Relaxed structures: Cmcm CaTi2O4(001) on Fm-3m MgO(100)

3 cells of CaTi2O4(001) on 5 of MgO(100), with [310] along [01-3]; the film is strained by +1.6% and −3.5% in the plane and +1.2% along its normal. The learned potential PET-MAD placed the film on the substrate, for up to three pairs of terminations. DFT then relaxed up to 6 Å on each side of the interface, with the rest of the substrate held and the rest of the film rigid, and the same atoms of each slab alone.

The interface (9 Ca, 45 Mg, 81 O and 18 Ti atoms), relaxed in r2SCAN+rVV10:
153
Lattice="2.9591 5.9181 0 -5.9181 2.9591 0 0 0 46.08" pbc="T T F"
O -1.482 1.479 6.852
Mg -2.962 2.959 6.868
Mg -0.003 2.959 6.868
O -4.441 4.438 6.852
O -1.482 4.438 6.852
O 1.477 4.438 6.852
Mg -2.962 5.918 6.868
Mg -0.003 5.918 6.868
Mg 2.956 5.918 6.868
O -1.482 7.397 6.852
Mg -1.482 1.479 8.956
O -2.962 2.958 8.975
O -0.003 2.959 8.975
Mg -4.441 4.439 8.956
Mg -1.482 4.439 8.956
Mg 1.477 4.439 8.956
O -2.962 5.918 8.975
O -0.003 5.918 8.975
O 2.956 5.918 8.975
Mg -1.482 7.397 8.956
O -1.481 1.479 11.068
Mg -2.961 2.959 11.05
Mg -0.002 2.959 11.05
O -4.44 4.438 11.068
O -1.481 4.438 11.068
O 1.478 4.438 11.068
Mg -2.961 5.918 11.05
Mg -0.002 5.918 11.05
Mg 2.957 5.918 11.05
O -1.481 7.397 11.068
O 0 0 13.15
Mg -1.48 1.48 13.15
O -2.959 2.959 13.15
O 0 2.959 13.15
Mg -4.439 4.439 13.15
Mg -1.48 4.439 13.15
Mg 1.48 4.439 13.15
O -2.959 5.918 13.15
O 0 5.918 13.15
Mg -1.48 7.398 13.15
Mg 0 0 15.243
O -1.48 1.48 15.243
Mg -2.959 2.959 15.243
Mg 0 2.959 15.243
O -4.439 4.439 15.243
O -1.48 4.439 15.243
O 1.48 4.439 15.243
Mg -2.959 5.918 15.243
Mg 0 5.918 15.243
O -1.48 7.398 15.243
O 0 0 17.335
Mg -1.48 1.48 17.335
O -2.959 2.959 17.335
O 0 2.959 17.335
Mg -4.439 4.439 17.335
Mg -1.48 4.439 17.335
Mg 1.48 4.439 17.335
O -2.959 5.918 17.335
O 0 5.918 17.335
Mg -1.48 7.398 17.335
O -1.475 1.481 19.432
Mg -2.966 2.958 19.432
Mg 0.007 2.961 19.433
O -4.438 4.439 19.432
O -1.487 4.436 19.43
O 1.485 4.441 19.44
Mg -2.962 5.925 19.438
Mg 0.001 5.917 19.427
O -1.485 7.399 19.433
Mg -2.958 8.871 19.439
Mg -1.468 1.473 21.505
O 0.024 2.932 21.52
O -2.998 2.979 21.538
Mg -4.436 4.448 21.522
Mg -1.492 4.447 21.503
O -0.011 5.927 21.477
Mg -1.488 7.41 21.544
O -5.886 2.945 21.583
Mg 1.486 4.414 21.575
O -2.97 5.932 21.579
O -1.508 1.435 23.485
O -1.463 4.455 23.479
Mg 0.013 5.924 23.493
Mg -0.095 2.95 23.647
Mg -2.848 2.979 23.645
O 1.403 4.414 23.699
Mg 2.86 5.901 23.759
O -1.359 7.46 23.841
Mg -2.9 5.896 23.873
O -4.451 4.487 24.056
O -0.736 2.778 25.653
O -1.957 5.67 25.729
O -2.897 8.645 25.732
Ti -5.018 4.574 26.134
Ti -1.287 7.504 26.088
Ti -0.164 4.584 26.279
O -3.492 3.401 26.796
O 0.389 6.45 26.796
O 1.415 3.47 26.907
Ti -1.849 2.336 27.285
Ti -2.904 5.284 27.387
Ti 2.025 5.359 27.393
O -0.1 1.326 27.814
O -2.108 7.231 27.826
O -1.116 4.25 27.868
Ca -4.536 3.11 29.243
O -2.403 2.178 29.252
Ca 0.387 3.114 29.266
O -3.416 5.127 29.3
O 1.513 5.158 29.293
Ca -0.605 6.095 29.26
O -0.1 1.319 30.708
O -1.086 4.279 30.708
O -2.073 7.238 30.708
Ti -1.877 2.366 31.139
Ti -2.864 5.325 31.139
Ti 2.068 5.325 31.139
O -3.468 3.468 31.784
O 1.464 3.468 31.784
O 0.477 6.427 31.784
Ti -5.055 4.573 32.434
Ti -0.124 4.573 32.434
Ti -1.11 7.532 32.434
O -0.919 2.66 32.863
O -1.905 5.619 32.863
O -2.892 8.578 32.863
Ca -1.399 0.86 34.324
O -3.539 1.797 34.324
Ca -2.386 3.819 34.324
O -4.525 4.756 34.324
O 0.406 4.756 34.324
Ca -3.372 6.778 34.324
O -0.916 2.668 35.77
O -1.902 5.627 35.77
O -2.889 8.586 35.77
Ti -5.063 4.572 36.179
Ti -0.132 4.572 36.179
Ti -1.118 7.532 36.179
O -3.469 3.462 36.83
O 1.462 3.462 36.83
O 0.476 6.421 36.83
Ti -1.884 2.347 37.512
Ti -2.87 5.306 37.512
Ti 2.062 5.306 37.512
O -0.09 1.301 37.957
O -1.076 4.261 37.957
O -2.063 7.22 37.957
Ca -4.45 3.136 39.238
Ca 0.482 3.136 39.238
Ca -0.504 6.095 39.238
O -2.492 2.145 39.258
O -3.478 5.104 39.258
O 1.454 5.104 39.258

The strained slab of Cmcm CaTi2O4(001) alone (9 Ca, 36 O and 18 Ti atoms), relaxed in r2SCAN+rVV10:
63
Lattice="2.9591 5.9181 0 -5.9181 2.9591 0 0 0 26.88" pbc="T T F"
O -0.857 2.716 6.651
O -1.844 5.675 6.65
O -2.829 8.634 6.651
Ti 0.711 1.594 7.211
Ti -0.277 4.553 7.211
Ti -1.264 7.512 7.211
O -3.556 3.459 7.802
O 1.376 3.461 7.802
O 0.389 6.419 7.801
Ti -1.934 2.356 8.298
Ti -2.922 5.315 8.298
Ti 2.01 5.316 8.298
O -0.149 1.308 8.844
O -1.135 4.267 8.844
O -2.122 7.226 8.844
O -2.435 2.189 10.237
Ca -4.55 3.129 10.243
Ca 0.382 3.129 10.244
O -3.422 5.148 10.237
O 1.51 5.148 10.237
Ca -0.605 6.088 10.244
O -0.112 1.326 11.673
O -1.099 4.285 11.673
O -2.085 7.244 11.673
Ti -1.89 2.372 12.105
Ti -2.876 5.331 12.105
Ti 2.056 5.331 12.105
O -3.481 3.474 12.749
O 1.451 3.474 12.749
O 0.465 6.433 12.749
Ti -5.068 4.58 13.399
Ti -0.136 4.58 13.399
Ti -1.122 7.539 13.399
O -0.932 2.666 13.829
O -1.918 5.625 13.829
O -2.904 8.584 13.829
Ca -1.412 0.866 15.289
O -3.551 1.804 15.289
Ca -2.398 3.825 15.289
O -4.538 4.763 15.289
O 0.394 4.763 15.289
Ca -3.385 6.784 15.289
O -0.929 2.675 16.735
O -1.915 5.633 16.735
O -2.901 8.593 16.735
Ti -5.076 4.579 17.145
Ti -0.144 4.579 17.145
Ti -1.13 7.538 17.145
O -3.482 3.469 17.795
O 1.45 3.469 17.795
O 0.463 6.428 17.795
Ti -1.896 2.353 18.478
Ti -2.883 5.312 18.478
Ti 2.049 5.312 18.478
O -0.103 1.308 18.922
O -1.089 4.267 18.922
O -2.075 7.226 18.922
O -2.504 2.151 20.224
Ca -4.462 3.142 20.203
Ca 0.47 3.142 20.203
O -3.491 5.11 20.224
O 1.441 5.11 20.224
Ca -0.517 6.101 20.203

The interface (9 Ca, 45 Mg, 81 O and 18 Ti atoms), relaxed in r2SCAN+rVV10:
153
Lattice="2.9591 5.9181 0 -5.9181 2.9591 0 0 0 46.08" pbc="T T F"
O -1.482 1.479 6.669
Mg -2.962 2.959 6.685
Mg -0.003 2.959 6.685
O -4.441 4.438 6.669
O -1.482 4.438 6.669
O 1.477 4.438 6.669
Mg -2.962 5.918 6.685
Mg -0.003 5.918 6.685
Mg 2.956 5.918 6.685
O -1.482 7.397 6.669
Mg -1.482 1.479 8.774
O -2.962 2.958 8.792
O -0.003 2.959 8.792
Mg -4.441 4.439 8.774
Mg -1.482 4.439 8.774
Mg 1.477 4.439 8.774
O -2.962 5.918 8.792
O -0.003 5.918 8.792
O 2.956 5.918 8.792
Mg -1.482 7.397 8.774
O -1.481 1.479 10.885
Mg -2.961 2.959 10.868
Mg -0.002 2.959 10.868
O -4.44 4.438 10.885
O -1.481 4.438 10.885
O 1.478 4.438 10.885
Mg -2.961 5.918 10.868
Mg -0.002 5.918 10.868
Mg 2.957 5.918 10.868
O -1.481 7.397 10.885
O 0 0 12.968
Mg -1.48 1.48 12.968
O -2.959 2.959 12.968
O 0 2.959 12.968
Mg -4.439 4.439 12.968
Mg -1.48 4.439 12.968
Mg 1.48 4.439 12.968
O -2.959 5.918 12.968
O 0 5.918 12.968
Mg -1.48 7.398 12.968
Mg 0 0 15.06
O -1.48 1.48 15.06
Mg -2.959 2.959 15.06
Mg 0 2.959 15.06
O -4.439 4.439 15.06
O -1.48 4.439 15.06
O 1.48 4.439 15.06
Mg -2.959 5.918 15.06
Mg 0 5.918 15.06
O -1.48 7.398 15.06
O 0 0 17.153
Mg -1.48 1.48 17.153
O -2.959 2.959 17.153
O 0 2.959 17.153
Mg -4.439 4.439 17.153
Mg -1.48 4.439 17.153
Mg 1.48 4.439 17.153
O -2.959 5.918 17.153
O 0 5.918 17.153
Mg -1.48 7.398 17.153
Mg -2.967 2.96 19.248
O -1.481 4.437 19.249
Mg 0.004 5.918 19.239
O -1.472 1.482 19.251
Mg 0.01 2.958 19.253
O -4.44 4.44 19.265
O 1.485 4.436 19.26
Mg -2.964 5.92 19.259
O -1.484 7.398 19.255
Mg -2.956 8.875 19.259
Mg -1.45 1.463 21.327
O -2.973 2.971 21.329
Mg -1.485 4.45 21.316
O 0.006 5.916 21.286
O 0.016 2.947 21.371
Mg 1.506 4.408 21.392
Mg -4.444 4.451 21.405
O -2.96 5.93 21.398
Mg -1.515 7.421 21.363
O -2.958 8.866 21.403
Mg -0.001 5.935 23.233
Mg -2.892 3.002 23.329
O -1.535 1.447 23.384
O -1.436 4.45 23.351
Mg -0.108 2.918 23.492
O -1.395 7.436 23.533
O -4.401 4.448 23.645
O 1.381 4.421 23.658
Mg -2.823 5.908 23.724
Mg 2.878 5.899 23.744
O -0.735 2.785 25.818
O -2.06 5.699 25.801
O -2.893 8.748 25.816
Ca 0.173 4.758 25.89
Ca -0.98 7.639 25.924
Ca -4.655 4.755 25.956
O 0.695 6.604 27.146
O -3.202 3.557 27.181
O 1.692 3.668 27.222
Ti -1.432 2.558 27.554
Ti 2.484 5.569 27.637
Ti -2.421 5.525 27.67
O 0.141 1.47 28.319
O -0.861 4.399 28.301
O -1.878 7.377 28.31
Ti -4.19 3.283 28.93
Ti 0.728 3.314 28.932
Ti -0.26 6.273 28.92
O -2.418 2.241 29.331
O -3.424 5.199 29.353
O 1.504 5.224 29.352
Ca -0.963 1.091 30.803
O -4.746 3.124 30.804
O 0.186 3.124 30.804
Ca -1.949 4.05 30.803
O -0.8 6.084 30.804
Ca -2.936 7.009 30.803
O -2.426 2.243 32.265
O -3.412 5.202 32.265
O 1.519 5.202 32.265
Ti -4.208 3.293 32.694
Ti 0.724 3.293 32.694
Ti -0.263 6.252 32.694
O 0.113 1.459 33.343
O -0.873 4.418 33.343
O -1.859 7.377 33.343
Ti -1.483 2.582 33.99
Ti -2.469 5.541 33.99
Ti 2.463 5.541 33.99
O -3.264 3.638 34.419
O 1.668 3.638 34.419
O 0.681 6.597 34.419
Ca -4.752 4.782 35.843
Ca 0.18 4.782 35.843
Ca -0.806 7.741 35.843
O -0.946 2.761 35.859
O -1.932 5.72 35.859
O -2.918 8.679 35.859
O -3.221 3.647 37.239
O 1.711 3.647 37.239
O 0.724 6.606 37.239
Ti -1.444 2.596 37.788
Ti -2.431 5.555 37.788
Ti 2.501 5.555 37.788
O 0.187 1.496 38.315
O -0.799 4.455 38.315
O -1.786 7.414 38.315
Ti -4.065 3.366 38.862
Ti 0.867 3.366 38.862
Ti -0.119 6.325 38.862
O -2.506 2.24 39.434
O -3.492 5.199 39.434
O 1.439 5.199 39.434

The strained slab of Cmcm CaTi2O4(001) alone (9 Ca, 36 O and 18 Ti atoms), relaxed in r2SCAN+rVV10:
63
Lattice="2.9591 5.9181 0 -5.9181 2.9591 0 0 0 26.88" pbc="T T F"
Ca -4.749 4.754 6.617
Ca 0.183 4.754 6.617
Ca -0.803 7.713 6.617
O -0.802 2.782 6.679
O -1.788 5.741 6.679
O -2.775 8.7 6.679
O -3.222 3.619 7.958
O 1.71 3.619 7.958
O 0.723 6.578 7.958
Ti -1.415 2.577 8.404
Ti -2.401 5.537 8.404
Ti 2.53 5.537 8.404
O 0.137 1.451 9.134
O -0.85 4.41 9.134
O -1.836 7.369 9.134
Ti -4.166 3.305 9.727
Ti 0.766 3.305 9.727
Ti -0.221 6.264 9.727
O -2.411 2.245 10.138
O -3.397 5.204 10.138
O 1.535 5.204 10.138
Ca -0.928 1.092 11.591
O -4.711 3.126 11.592
O 0.221 3.126 11.592
Ca -1.915 4.051 11.591
O -0.765 6.085 11.592
Ca -2.901 7.01 11.591
O -2.391 2.244 13.053
O -3.378 5.203 13.053
O 1.554 5.203 13.053
Ti -4.173 3.295 13.482
Ti 0.759 3.295 13.482
Ti -0.228 6.254 13.482
O 0.148 1.46 14.132
O -0.838 4.419 14.132
O -1.824 7.378 14.132
Ti -1.448 2.583 14.778
Ti -2.434 5.543 14.778
Ti 2.498 5.543 14.778
O -3.229 3.639 15.207
O 1.703 3.639 15.207
O 0.716 6.598 15.207
O -0.911 2.762 16.648
Ca -4.717 4.783 16.631
Ca 0.215 4.783 16.631
O -1.897 5.721 16.648
Ca -0.772 7.742 16.631
O -2.884 8.681 16.648
O -3.186 3.648 18.027
O 1.746 3.648 18.027
O 0.759 6.607 18.027
Ti -1.409 2.598 18.576
Ti -2.396 5.557 18.576
Ti 2.536 5.557 18.576
O 0.222 1.497 19.103
O -0.765 4.456 19.103
O -1.751 7.415 19.103
Ti -4.03 3.367 19.65
Ti 0.902 3.367 19.65
Ti -0.084 6.326 19.65
O -2.471 2.241 20.222
O -3.458 5.2 20.222
O 1.474 5.2 20.222
